Relaxed structures from a DFT study of a free-standing 0.85 nm diameter [100] nanowire of CoSi2 (Fm-3m); 24 atoms per repeat

They can include metastable forms, forms that only their symmetry keeps from distorting, and reference structures, such as a clean host or a free molecule. Many lattices were held, and may come from another functional.

A wire (8 Co and 16 Si atoms), relaxed in PBEsol:
24
Lattice="5.3132 0 0 0 19 0 0 -9.5 16.4545" pbc="T F F"
Co 2.65 5.802 5.246
Si 1.225 7.53 5.333
Si 4.091 7.512 5.32
Si 1.218 3.933 5.525
Si 4.082 3.934 5.525
Co 2.65 2.254 5.639
Si 1.34 5.898 7.101
Si 3.956 5.899 7.105
Co 5.306 7.685 7.249
Si 1.236 2.085 7.337
Si 4.065 2.089 7.336
Co 5.306 4.133 7.584
Co 2.645 5.365 8.868
Si 1.405 7.41 9.118
Si 3.887 7.411 9.118
Co 2.654 1.816 9.207
Si 1.299 3.597 9.348
Si 3.998 3.604 9.352
Co 5.302 7.244 10.815
Si 1.423 5.566 10.926
Si 3.87 5.565 10.93
Si 1.452 2.005 11.149
Si 3.895 1.962 11.114
Co 5.308 3.7 11.208

A wire (8 Co and 16 Si atoms), relaxed in PBEsol:
24
Lattice="5.3132 0 0 0 19 0 0 -9.5 16.4545" pbc="T F F"
Co 2.657 5.763 5.265
Si 1.328 7.587 5.389
Si 3.985 7.587 5.389
Si 1.229 3.896 5.541
Si 4.084 3.896 5.541
Co 2.657 2.21 5.688
Si 1.328 5.886 7.091
Si 3.985 5.886 7.091
Co 0 7.712 7.214
Si 1.229 2.064 7.373
Si 4.084 2.064 7.373
Co 0 4.123 7.6
Co 2.657 5.377 8.854
Si 1.428 7.436 9.081
Si 3.886 7.436 9.081
Co 2.657 1.788 9.241
Si 1.328 3.614 9.363
Si 3.985 3.614 9.363
Co 0 7.289 10.766
Si 1.428 5.604 10.913
Si 3.886 5.604 10.913
Si 1.329 1.913 11.065
Si 3.984 1.913 11.065
Co 0 3.737 11.189

A wire (8 Co and 16 Si atoms), relaxed in r2SCAN:
24
Lattice="5.3132 0 0 0 19 0 0 -9.5 16.4545" pbc="T F F"
Co 2.65 5.809 5.246
Si 1.216 7.53 5.33
Si 4.099 7.513 5.318
Si 1.215 3.93 5.531
Si 4.084 3.931 5.53
Co 2.65 2.251 5.637
Si 1.342 5.906 7.095
Si 3.955 5.907 7.098
Co 5.306 7.687 7.247
Si 1.233 2.09 7.335
Si 4.067 2.094 7.334
Co 5.306 4.136 7.587
Co 2.647 5.363 8.866
Si 1.408 7.406 9.12
Si 3.886 7.407 9.12
Co 2.654 1.814 9.208
Si 1.298 3.589 9.355
Si 4 3.596 9.36
Co 5.303 7.247 10.817
Si 1.426 5.568 10.921
Si 3.868 5.568 10.925
Si 3.885 1.961 11.117
Si 1.459 2.003 11.15
Co 5.309 3.692 11.209

A wire (8 Co and 16 Si atoms, net moment 1.2 μB), relaxed in r2SCAN:
24
Lattice="5.3132 0 0 0 19 0 0 -9.5 16.4545" pbc="T F F"
Co 2.649 5.726 5.273
Si 4.064 7.518 5.349
Si 1.251 7.532 5.365
Si 1.178 3.918 5.527
Si 4.116 3.918 5.525
Co 2.647 2.178 5.592
Si 1.333 5.892 7.115
Si 3.964 5.898 7.112
Si 1.175 2.071 7.332
Si 4.119 2.069 7.33
Co 5.308 7.681 7.281
Co 5.298 4.129 7.576
Co 2.655 5.37 8.875
Co 2.651 1.822 9.144
Si 1.448 7.435 9.119
Si 3.853 7.438 9.12
Si 1.3 3.61 9.335
Si 3.998 3.61 9.344
Si 1.452 5.575 10.925
Si 3.85 5.577 10.93
Co 5.307 7.302 10.874
Si 1.466 2.019 11.123
Si 3.872 1.98 11.098
Co 5.31 3.732 11.191
